Relaxed structures from a DFT study of Si on As's site at the As core of the Frank partial of vacancy type in GaAs (F-43m)

They can include metastable forms and reference structures, such as a clean host or a free molecule. Learned potentials proposed many of the starting structures, and made any amorphous part.

The defect in the dipole's cell (As307Ga308Si, charge -1), relaxed in r2SCAN:
616
Lattice="21.3215 -21.2769 -1.8854 20.0624 21.2769 1.9412 0 0 16.0337" pbc="T T T"
Ga 10.269 -3.595 -0.063
Ga 7.862 -6.619 0.04
As 7.907 -4.146 0.023
Ga 3.341 -2.953 0.026
As 24.113 -2.109 0.04
Ga 29.551 -1.692 0.046
Ga 26.377 -1.221 0.031
As 3.486 -0.47 0.031
As 19.095 -18.344 0.095
Ga 21.48 -17.579 0.098
As 21.576 -15.117 0.086
Ga 23.936 -14.341 0.087
Ga 16.947 -14.1 0.082
As 23.966 -11.877 0.076
As 17.005 -11.634 0.074
Ga 26.288 -11.049 0.078
Ga 19.353 -10.95 0.072
Ga 12.431 -10.387 0.076
As 26.29 -8.585 0.067
As 19.386 -8.498 0.063
As 12.445 -7.927 0.082
Ga 21.711 -7.758 0.063
Ga 28.526 -7.589 0.069
As 33.073 -7.486 0.074
Ga 14.804 -7.339 0.07
Ga 35.267 -6.285 0.078
As 21.717 -5.31 0.053
As 28.502 -5.185 0.059
As 14.828 -4.888 0.075
Ga 24.02 -4.545 0.053
Ga 17.189 -4.311 0.052
Ga 30.556 -3.878 0.065
As 35.276 -3.749 0.068
Ga 37.629 -2.86 0.066
As 17.241 -1.89 0.061
Ga 19.564 -1.159 0.051
As 37.704 -0.36 0.053
Si 11.98 3.64 1.947
As 8.967 -7.543 2.047
As 11.321 -4.434 2.045
As 4.507 -3.816 2.028
Ga 6.897 -3.124 2.031
As 20.696 -2.013 2.041
Ga 23.005 -1.244 2.043
Ga 16.067 -1.03 2.038
As 7.18 -0.599 2.018
As 34.067 -0.306 2.047
Ga 4.794 0.33 2.011
Ga 31.883 0.997 2.034
As 23.007 1.184 2.027
As 16.221 1.355 2.023
Ga 25.312 1.963 2.028
Ga 18.51 2.114 2.022
As 4.901 2.824 1.989
As 32.158 3.483 2.023
Ga 7.276 3.638 1.986
Ga 34.541 4.035 2.026
As 25.309 4.37 2.016
As 18.587 4.538 2.008
Ga 27.652 4.939 2.017
Ga 13.963 5.051 1.992
Ga 20.866 5.311 2.01
As 7.306 6.188 1.977
As 34.651 6.524 2.015
As 27.726 7.373 2.007
Ga 9.483 7.47 1.982
As 13.999 7.49 1.982
As 20.858 7.75 1.997
Ga 30.104 7.876 2.009
Ga 16.245 8.502 1.988
Ga 23.167 8.491 2
As 9.542 9.964 1.969
As 30.126 10.335 1.999
As 23.191 10.934 1.988
As 16.273 10.965 1.976
Ga 11.683 11.286 1.971
Ga 25.528 11.617 1.991
Ga 18.578 11.835 1.98
As 25.562 14.065 1.978
As 18.618 14.299 1.969
Ga 20.958 15.095 1.972
As 21.032 17.558 1.961
As 22.663 -18.406 2.108
Ga 17.931 -17.49 2.098
As 25.113 -15.146 2.1
As 18.059 -15.011 2.087
Ga 20.422 -14.279 2.091
Ga 27.468 -14.304 2.117
As 20.481 -11.814 2.079
As 27.479 -11.797 2.09
As 13.547 -11.326 2.067
Ga 22.821 -11.049 2.082
Ga 15.899 -10.708 2.07
Ga 29.7 -10.634 2.093
As 22.846 -8.589 2.069
As 15.925 -8.254 2.061
As 29.763 -8.162 2.073
Ga 25.158 -7.77 2.071
Ga 18.275 -7.616 2.062
Ga 11.316 -6.929 2.053
Ga 31.893 -6.794 2.072
As 25.156 -5.316 2.059
As 18.299 -5.177 2.052
Ga 20.616 -4.45 2.052
Ga 27.41 -4.373 2.061
As 31.891 -4.277 2.063
Ga 13.696 -3.933 2.052
Ga 34.053 -2.942 2.063
As 27.733 -1.943 2.05
As 13.629 -1.471 2.058
Ga 38.943 0.452 2.053
Ga 10.666 4.231 3.883
As 19.958 20.872 3.947
As 12.447 -7.922 4.03
Ga 14.807 -7.341 4.049
As 14.831 -4.892 4.029
Ga 17.19 -4.31 4.049
As 7.908 -4.15 4.045
Ga 3.341 -2.953 4.024
As 17.242 -1.89 4.019
Ga 29.554 -1.696 4.024
Ga 19.565 -1.159 4.029
As 3.486 -0.47 3.993
Ga 1.148 0.398 3.993
As 30.544 0.503 4.041
Ga 35.357 0.515 4.042
As 26.411 1.159 4.043
As 19.578 1.271 4.042
As 12.747 1.86 3.964
Ga 21.878 2.027 4.024
Ga 15.15 2.162 4.043
As 8.489 2.813 3.998
As 35.613 3.049 4.035
Ga 3.731 3.657 4.006
As 28.741 4.126 4.04
As 15.264 4.544 3.99
As 21.938 4.46 4.028
Ga 31.127 4.487 4.038
Ga 24.239 5.203 4.04
Ga 17.501 5.378 4.012
As 10.676 6.779 3.97
As 31.211 6.947 4.018
Ga 33.575 7.489 4.02
As 24.277 7.634 4.006
As 17.449 7.797 3.993
Ga 12.803 8.123 3.982
Ga 26.615 8.291 3.991
Ga 19.74 8.6 3.998
As 12.865 10.609 3.974
As 26.647 10.726 3.989
As 19.75 11.043 3.986
Ga 29.021 11.27 3.998
Ga 15.09 11.716 3.979
Ga 22.074 11.808 3.988
As 15.134 14.212 3.967
As 22.12 14.263 3.977
Ga 24.473 14.986 3.982
Ga 17.446 15.109 3.97
As 17.491 17.584 3.957
Ga 19.857 18.393 3.96
As 19.097 -18.344 4.107
Ga 21.483 -17.583 4.114
As 21.578 -15.119 4.1
Ga 23.94 -14.346 4.11
Ga 16.941 -14.103 4.085
As 23.97 -11.879 4.09
As 17 -11.636 4.072
Ga 26.294 -11.05 4.099
Ga 19.348 -10.949 4.078
Ga 12.437 -10.38 4.054
As 26.292 -8.585 4.078
As 19.383 -8.498 4.066
Ga 21.708 -7.756 4.069
Ga 28.529 -7.59 4.078
As 33.072 -7.471 4.074
Ga 7.86 -6.623 4.051
Ga 35.268 -6.276 4.078
As 21.715 -5.309 4.057
As 28.504 -5.187 4.064
Ga 24.017 -4.543 4.06
Ga 30.559 -3.882 4.067
As 35.277 -3.743 4.064
Ga 37.63 -2.856 4.072
As 24.112 -2.108 4.051
Ga 26.375 -1.222 4.055
As 37.704 -0.357 4.057
Ga 8.288 0.238 4.126
Ga 10.272 -3.601 4.15
Ga 12.698 -0.573 4.226
As 10.357 -1.18 4.801
Ga 28.625 1.835 4.796
As 12.043 3.506 5.781
As 15.921 -8.271 6.047
As 11.409 -4.661 6.049
As 4.457 -3.852 6.034
Ga 6.822 -3.167 6.03
As 20.669 -2.023 6.043
Ga 22.983 -1.255 6.048
As 6.907 -0.643 6.004
Ga 4.65 0.346 6.023
Ga 31.941 0.875 6.043
As 22.958 1.172 6.031
Ga 25.236 1.921 6.033
As 4.928 2.826 6.015
As 32.154 3.418 6.03
Ga 7.347 3.632 6.018
Ga 34.525 4.026 6.036
As 25.354 4.35 6.027
As 18.54 4.537 6.044
Ga 13.998 5.076 5.977
Ga 27.681 5.07 6.023
Ga 20.831 5.301 6.034
As 7.358 6.179 6.008
As 34.646 6.516 6.027
Ga 9.572 7.443 6.036
As 13.986 7.52 6.003
As 27.713 7.468 6.013
As 20.852 7.742 6.005
Ga 30.108 7.895 6.016
Ga 16.238 8.5 5.99
Ga 23.164 8.49 6.008
As 9.563 9.956 5.971
As 30.133 10.35 6.005
As 23.186 10.931 5.995
As 16.275 10.967 5.985
Ga 11.68 11.305 5.97
Ga 25.53 11.597 5.998
Ga 18.578 11.835 5.987
As 25.562 14.051 5.988
As 18.619 14.3 5.976
Ga 20.958 15.094 5.977
As 21.033 17.557 5.964
As 22.675 -18.407 6.123
Ga 17.926 -17.488 6.105
As 25.133 -15.149 6.116
As 18.054 -15.007 6.094
Ga 20.415 -14.276 6.097
Ga 27.503 -14.321 6.136
As 20.478 -11.812 6.084
As 27.497 -11.805 6.101
As 13.535 -11.306 6.073
Ga 22.817 -11.044 6.088
Ga 15.896 -10.719 6.068
Ga 29.723 -10.643 6.099
As 22.844 -8.584 6.075
As 29.767 -8.167 6.079
Ga 25.157 -7.764 6.077
As 8.967 -7.568 6.055
Ga 18.269 -7.625 6.065
Ga 11.352 -7.087 6.062
Ga 31.894 -6.793 6.081
As 25.157 -5.311 6.064
As 18.293 -5.189 6.05
Ga 20.609 -4.458 6.057
Ga 27.414 -4.373 6.066
As 31.89 -4.273 6.073
Ga 13.756 -4.05 6.061
Ga 34.068 -2.958 6.071
As 27.755 -1.944 6.054
As 13.891 -1.621 6.085
Ga 16.235 -1.053 6.069
As 34.128 -0.338 6.055
Ga 38.951 0.451 6.063
As 16.172 1.347 6.094
Ga 18.478 2.113 6.062
As 10.339 -1.221 7.325
Ga 28.625 1.836 7.268
Ga 8.22 0.128 7.941
As 14.859 -4.985 8.048
As 7.893 -4.174 8.031
Ga 10.261 -3.644 7.953
Ga 3.341 -2.961 8.042
Ga 26.38 -1.223 8.045
As 3.483 -0.478 8.049
Ga 1.149 0.399 8.033
As 30.539 0.506 8.041
As 19.625 1.25 8.036
As 26.414 1.158 8.027
Ga 21.91 2.02 8.048
As 8.57 2.612 7.979
As 35.61 3.047 8.042
Ga 3.753 3.651 8.021
As 28.743 4.131 8.009
As 21.939 4.453 8.032
Ga 31.13 4.488 8.018
Ga 24.238 5.2 8.014
Ga 17.38 5.339 8.036
As 10.857 6.774 7.969
As 31.21 6.948 8.019
Ga 33.57 7.503 8.024
As 24.269 7.629 8.015
As 17.418 7.77 8.003
Ga 12.787 8.249 7.994
Ga 26.608 8.28 8.034
Ga 19.714 8.574 8.001
As 12.889 10.698 7.975
As 26.635 10.713 8.013
As 19.735 11.023 7.993
Ga 29.006 11.255 8.008
Ga 15.111 11.762 7.984
Ga 22.058 11.788 7.996
As 15.144 14.247 7.973
As 22.1 14.243 7.985
Ga 24.448 14.958 7.986
Ga 17.457 15.127 7.977
As 17.499 17.599 7.965
Ga 19.869 18.402 7.968
As 19.984 20.879 7.956
As 19.091 -18.341 8.112
Ga 21.475 -17.579 8.114
As 21.572 -15.115 8.102
Ga 23.933 -14.339 8.103
Ga 16.941 -14.095 8.094
As 23.967 -11.873 8.092
As 16.998 -11.629 8.081
Ga 26.292 -11.042 8.092
Ga 19.347 -10.948 8.085
Ga 12.426 -10.398 8.09
As 26.29 -8.579 8.082
As 19.381 -8.498 8.072
As 12.444 -7.944 8.093
Ga 21.706 -7.756 8.076
Ga 28.53 -7.59 8.081
As 33.076 -7.461 8.089
Ga 14.819 -7.409 8.06
Ga 7.85 -6.64 8.053
Ga 35.272 -6.27 8.094
As 21.715 -5.31 8.063
As 28.502 -5.186 8.072
Ga 24.018 -4.544 8.066
Ga 17.204 -4.349 8.066
Ga 30.559 -3.883 8.079
As 35.278 -3.739 8.084
Ga 37.632 -2.854 8.082
As 24.116 -2.109 8.05
As 17.279 -1.933 8.078
Ga 29.555 -1.696 8.06
Ga 19.589 -1.179 8.068
Ga 12.703 -0.848 8.065
As 37.704 -0.356 8.07
Ga 35.356 0.513 8.067
Ga 15.073 2.125 8.145
Ga 11.076 3.159 8.08
As 15.095 4.514 8.066
As 12.773 1.446 8.793
As 4.484 -3.849 10.046
Ga 6.87 -3.19 10.049
As 7.129 -0.696 10.038
Ga 4.789 0.318 10.028
As 23.034 1.175 10.047
As 16.301 1.286 10.04
Ga 25.332 1.958 10.046
Ga 18.562 2.094 10.041
As 4.998 2.81 10.007
As 32.156 3.482 10.039
Ga 7.448 3.587 10.009
Ga 34.538 4.036 10.043
As 25.32 4.365 10.032
As 18.531 4.52 10.023
As 11.376 4.673 9.989
Ga 27.66 4.935 10.033
Ga 13.798 5.231 10.01
Ga 20.823 5.303 10.026
As 7.435 6.149 9.994
As 34.647 6.524 10.031
Ga 9.675 7.448 9.994
As 27.725 7.369 10.022
As 14.017 7.644 10.001
As 20.836 7.74 10.013
Ga 30.102 7.871 10.025
Ga 23.15 8.479 10.016
Ga 16.264 8.551 10.005
As 9.585 9.964 9.983
As 30.121 10.328 10.014
As 23.177 10.922 10.004
As 16.289 11.005 9.993
Ga 11.687 11.319 9.986
Ga 25.516 11.603 10.006
Ga 18.589 11.85 9.996
As 25.549 14.048 9.993
As 18.625 14.311 9.985
Ga 20.961 15.097 9.988
As 21.033 17.558 9.977
As 22.673 -18.407 10.111
Ga 17.925 -17.486 10.114
As 25.13 -15.148 10.095
As 18.052 -15.005 10.102
Ga 20.415 -14.275 10.103
Ga 27.498 -14.319 10.074
As 20.475 -11.81 10.093
As 27.495 -11.803 10.087
As 13.545 -11.33 10.085
Ga 22.815 -11.044 10.093
Ga 15.9 -10.721 10.09
Ga 29.716 -10.63 10.085
As 22.841 -8.584 10.084
As 15.926 -8.275 10.083
As 29.763 -8.158 10.088
Ga 25.155 -7.764 10.084
As 8.95 -7.567 10.065
Ga 18.275 -7.635 10.081
Ga 11.301 -6.972 10.07
Ga 31.895 -6.794 10.095
As 25.153 -5.311 10.074
As 18.308 -5.2 10.072
As 11.319 -4.492 10.062
Ga 20.622 -4.463 10.071
Ga 27.41 -4.375 10.076
As 31.89 -4.277 10.085
Ga 13.743 -4.2 10.071
Ga 34.053 -2.942 10.082
As 20.714 -2.028 10.061
As 27.734 -1.945 10.066
As 13.747 -1.823 10.067
Ga 23.02 -1.252 10.061
Ga 16.106 -1.107 10.056
As 34.066 -0.306 10.065
Ga 38.942 0.454 10.071
Ga 31.88 0.997 10.05
As 12.764 1.458 11.282
Ga 15.067 2.13 11.927
Ga 11.067 3.195 11.934
Ga 3.337 -2.96 12.041
As 17.273 -1.928 12.043
Ga 29.554 -1.697 12.045
Ga 19.585 -1.177 12.049
As 3.481 -0.478 12.007
Ga 1.147 0.398 12.009
Ga 21.906 2.019 12.04
As 8.568 2.618 12.046
Ga 3.751 3.652 11.987
As 15.094 4.519 11.964
As 21.939 4.453 12.023
Ga 24.239 5.199 12.046
Ga 17.38 5.342 12.004
As 10.853 6.777 12.024
As 31.209 6.944 12.035
Ga 33.572 7.487 12.038
As 24.269 7.628 12.02
As 17.418 7.773 12.011
Ga 12.785 8.25 12.005
Ga 26.608 8.281 12.006
Ga 19.715 8.576 12.02
As 12.887 10.699 12.001
As 26.635 10.713 12.005
As 19.735 11.025 12.004
Ga 29.009 11.252 12.015
Ga 15.11 11.759 11.999
Ga 22.059 11.789 12.007
As 15.143 14.242 11.987
As 22.105 14.245 11.995
Ga 24.455 14.959 12
Ga 17.455 15.123 11.987
As 17.495 17.594 11.975
Ga 19.86 18.397 11.977
As 19.958 20.874 11.963
As 19.095 -18.343 12.117
Ga 21.481 -17.582 12.115
As 21.577 -15.118 12.105
Ga 23.939 -14.345 12.099
Ga 16.94 -14.1 12.107
As 23.968 -11.878 12.095
As 16.997 -11.633 12.101
Ga 19.347 -10.951 12.099
Ga 26.293 -11.049 12.088
Ga 12.433 -10.389 12.075
As 26.291 -8.584 12.087
As 19.381 -8.5 12.092
As 12.447 -7.936 12.054
Ga 21.707 -7.758 12.089
Ga 28.529 -7.591 12.093
As 33.071 -7.466 12.108
Ga 14.82 -7.398 12.101
Ga 7.852 -6.638 12.073
Ga 35.268 -6.274 12.103
As 21.715 -5.312 12.082
As 28.502 -5.187 12.082
As 14.855 -4.971 12.102
Ga 24.018 -4.547 12.081
Ga 17.202 -4.344 12.072
As 7.896 -4.17 12.072
Ga 30.558 -3.884 12.088
As 35.276 -3.742 12.086
Ga 37.63 -2.856 12.091
As 24.115 -2.112 12.076
Ga 26.379 -1.225 12.074
Ga 12.705 -0.828 12.06
As 37.703 -0.357 12.074
Ga 8.223 0.134 12.131
As 30.544 0.502 12.06
Ga 35.356 0.515 12.06
As 26.414 1.155 12.067
As 19.618 1.252 12.054
As 35.609 3.05 12.052
As 28.743 4.122 12.058
Ga 31.128 4.485 12.056
Ga 10.263 -3.638 12.166
As 10.342 -1.211 12.784
Ga 28.626 1.832 12.82
Ga 9.552 7.475 13.926
Ga 16.227 -1.046 14.048
Ga 4.647 0.347 14.03
As 16.154 1.354 13.992
Ga 18.465 2.116 14.022
As 4.925 2.828 13.997
As 32.153 3.418 14.05
Ga 7.342 3.637 13.999
As 25.352 4.348 14.038
As 18.54 4.539 14.001
Ga 14 5.085 14.049
Ga 27.679 5.068 14.038
Ga 20.832 5.3 14.016
As 7.352 6.185 13.977
As 34.645 6.517 14.046
As 13.989 7.527 13.999
As 27.71 7.465 14.029
As 20.851 7.74 14.021
Ga 30.105 7.89 14.033
Ga 16.241 8.503 14.022
Ga 23.162 8.486 14.023
As 9.553 9.979 13.987
As 30.128 10.343 14.024
As 23.182 10.926 14.013
As 16.275 10.969 14.003
Ga 11.678 11.312 14.001
Ga 25.525 11.588 14.016
Ga 18.577 11.835 14.006
As 25.555 14.04 14.007
As 18.617 14.299 13.993
Ga 20.956 15.091 13.995
As 21.03 17.554 13.982
As 22.661 -18.407 14.125
Ga 17.931 -17.488 14.121
As 25.112 -15.146 14.112
As 18.058 -15.008 14.111
Ga 20.421 -14.278 14.111
Ga 27.468 -14.302 14.096
As 20.481 -11.814 14.102
As 27.478 -11.795 14.102
As 13.536 -11.306 14.095
Ga 22.82 -11.049 14.1
Ga 15.896 -10.718 14.108
Ga 29.699 -10.635 14.104
As 22.846 -8.588 14.093
As 15.921 -8.269 14.112
As 29.763 -8.161 14.101
Ga 25.159 -7.77 14.092
As 8.969 -7.564 14.076
Ga 18.27 -7.626 14.095
Ga 11.354 -7.082 14.082
Ga 31.891 -6.789 14.108
As 25.158 -5.316 14.085
As 18.293 -5.189 14.088
As 11.408 -4.653 14.077
Ga 20.609 -4.459 14.084
Ga 27.414 -4.374 14.086
As 31.889 -4.27 14.096
Ga 13.749 -4.022 14.084
As 4.459 -3.847 14.053
Ga 6.824 -3.159 14.065
Ga 34.067 -2.957 14.092
As 20.669 -2.024 14.076
As 27.754 -1.945 14.076
As 13.874 -1.582 14.065
Ga 22.983 -1.257 14.073
As 6.906 -0.635 14.069
As 34.128 -0.337 14.075
Ga 38.95 0.451 14.079
Ga 31.941 0.875 14.062
As 22.958 1.17 14.059
Ga 25.235 1.919 14.057
Ga 34.524 4.027 14.055
As 12.029 3.544 14.235
As 10.345 -1.17 15.311
Ga 28.624 1.837 15.292
Ga 12.669 -0.556 15.947
Ga 8.282 0.257 15.944
Ga 1.147 0.397 16.048
As 19.575 1.27 16.04
Ga 15.14 2.178 16.045
As 8.502 2.836 16.018
Ga 3.729 3.657 16.002
As 28.74 4.133 16.028
As 21.935 4.458 16.029
Ga 31.127 4.489 16.037
As 15.272 4.556 16.037
Ga 24.236 5.199 16.021
Ga 17.51 5.381 16.03
As 10.649 6.844 15.994
As 31.21 6.948 16.037
Ga 33.57 7.503 16.044
As 24.272 7.629 16.03
As 17.451 7.798 16.022
Ga 12.804 8.137 16.013
Ga 19.741 8.598 16.024
As 12.864 10.618 16.002
As 26.637 10.714 16.031
As 19.746 11.039 16.012
Ga 29.008 11.257 16.028
Ga 15.09 11.723 16.004
Ga 22.068 11.799 16.016
As 15.133 14.22 15.994
As 22.104 14.251 16.003
Ga 24.452 14.963 16.004
Ga 17.448 15.113 15.996
As 17.494 17.589 15.983
Ga 19.864 18.397 15.985
As 19.982 20.876 15.971
As 30.54 0.508 16.06
Ga 35.359 0.514 16.085
As 26.412 1.16 16.051
As 12.718 1.917 16.129
Ga 21.876 2.025 16.06
As 35.614 3.048 16.059
Ga 10.662 4.336 16.103
Ga 26.61 8.281 16.05
